Relaxed structures: Hg0.3125Zn0.6875Te/MgSe on Zn0.25Cd0.75Se(001)

Each layer is strained to the substrate's lattice, and an alloy is one quasirandom cell.

Bulk Hg0.3125Zn0.6875Te, strained in its (001) plane (5 Hg, 16 Te and 11 Zn atoms), relaxed in r2SCAN+rVV10:
32
Lattice="8.4825 0 0 0 8.4825 0 0 0 12.9943" pbc="T T T"
Hg 0.029 4.284 0.827
Zn 4.225 4.29 0.812
Hg 0.03 8.43 0.811
Hg 4.216 8.444 0.797
Te 2.225 4.245 2.548
Te 6.262 4.359 2.451
Te 6.364 8.373 2.564
Te 2.123 0.005 2.66
Zn 2.137 2.152 4.155
Hg 6.355 2.158 4.151
Zn 2.132 6.338 4.153
Zn 6.349 6.332 4.153
Te 8.466 6.343 5.695
Te 4.256 6.357 5.712
Te 0.098 2.129 5.822
Te 4.146 2.126 5.838
Zn 4.255 4.28 7.308
Zn 8.463 4.275 7.311
Zn 4.255 8.444 7.305
Zn 8.464 8.439 7.309
Te 2.123 4.354 8.801
Te 2.131 8.366 8.818
Te 6.344 0 8.904
Te 6.354 4.241 8.885
Hg 2.153 2.128 10.461
Zn 6.328 2.134 10.466
Zn 2.148 6.346 10.47
Zn 6.332 6.349 10.465
Te 0.012 6.356 11.941
Te 8.382 2.116 12.073
Te 4.226 6.263 12.054
Te 4.337 2.227 12.186

A superlattice of the two layers (9 Hg, 24 Mg, 24 Se, 24 Te and 15 Zn atoms), relaxed in r2SCAN:
96
Lattice="8.4825 0 0 0 8.4825 0 0 0 37.0462" pbc="T T T"
Zn 4.2 4.262 0.839
Hg 0.054 8.46 0.827
Hg 4.196 8.472 0.832
Hg 0.05 4.253 0.875
Te 6.258 4.338 2.452
Te 2.23 4.24 2.602
Te 6.371 8.393 2.551
Te 2.118 0.009 2.702
Zn 6.35 6.335 4.131
Zn 2.137 2.151 4.195
Hg 6.358 2.16 4.171
Zn 2.131 6.339 4.188
Te 8.453 6.346 5.701
Te 4.27 6.359 5.717
Te 0.094 2.126 5.843
Te 4.153 2.123 5.859
Zn 4.26 4.283 7.317
Zn 8.461 4.279 7.32
Zn 4.26 8.44 7.317
Zn 8.463 8.436 7.32
Te 2.123 4.356 8.802
Te 2.132 8.366 8.822
Te 6.347 -0.001 8.909
Te 6.356 4.242 8.889
Hg 2.152 2.128 10.467
Zn 6.334 2.134 10.462
Zn 2.147 6.347 10.471
Zn 6.337 6.35 10.46
Te 0.01 6.354 11.94
Te 4.231 6.263 12.045
Te 8.38 2.115 12.077
Te 4.345 2.229 12.18
Hg 0.029 4.282 13.825
Zn 4.236 4.293 13.798
Hg 0.026 8.424 13.808
Hg 4.224 8.444 13.78
Te 6.26 4.374 15.448
Te 2.236 4.25 15.518
Te 2.131 0.003 15.631
Te 6.36 8.366 15.565
Zn 2.147 2.155 17.113
Hg 6.352 2.164 17.13
Zn 2.14 6.338 17.127
Zn 6.343 6.335 17.174
Te 0.009 6.334 18.666
Te 4.232 6.353 18.714
Te 0.121 2.144 18.767
Te 4.131 2.131 18.813
Mg 0.016 8.452 20.435
Mg 0.017 4.269 20.483
Mg 4.224 4.27 20.502
Mg 4.225 8.455 20.483
Se 6.367 4.249 21.917
Se 2.108 8.461 21.935
Se 6.374 8.475 21.894
Se 2.115 4.263 21.96
Mg 2.116 2.115 23.369
Mg 6.364 2.115 23.354
Mg 2.116 6.368 23.411
Mg 6.364 6.367 23.372
Se 4.245 2.118 24.803
Se 8.477 2.119 24.808
Se 4.251 6.363 24.825
Se 8.47 6.363 24.83
Mg 4.242 0.005 26.263
Mg 8.478 0.005 26.263
Mg 4.242 4.235 26.263
Mg 8.478 4.235 26.262
Se 2.117 0 27.699
Se 6.362 0.001 27.702
Se 2.117 4.239 27.705
Se 6.362 4.239 27.707
Mg 6.367 2.116 29.149
Mg 6.366 6.365 29.149
Mg 2.112 2.116 29.152
Mg 2.112 6.365 29.152
Se 4.242 2.114 30.575
Se 8.477 2.105 30.603
Se 4.242 6.367 30.58
Se 8.478 6.375 30.608
Mg 4.246 0.003 32.029
Mg 4.246 4.237 32.008
Mg 8.473 4.237 32.031
Mg 8.473 0.002 32.084
Se 2.129 4.229 33.437
Se 2.148 0.011 33.492
Se 6.33 0.005 33.521
Se 6.349 4.235 33.468
Mg 2.152 2.143 34.925
Mg 2.15 6.339 34.882
Mg 6.323 6.339 34.934
Mg 6.325 2.143 34.956
Se 0.012 2.125 36.296
Se 0.021 6.35 36.254
Se 4.223 2.259 36.437
Se 4.208 6.227 36.398
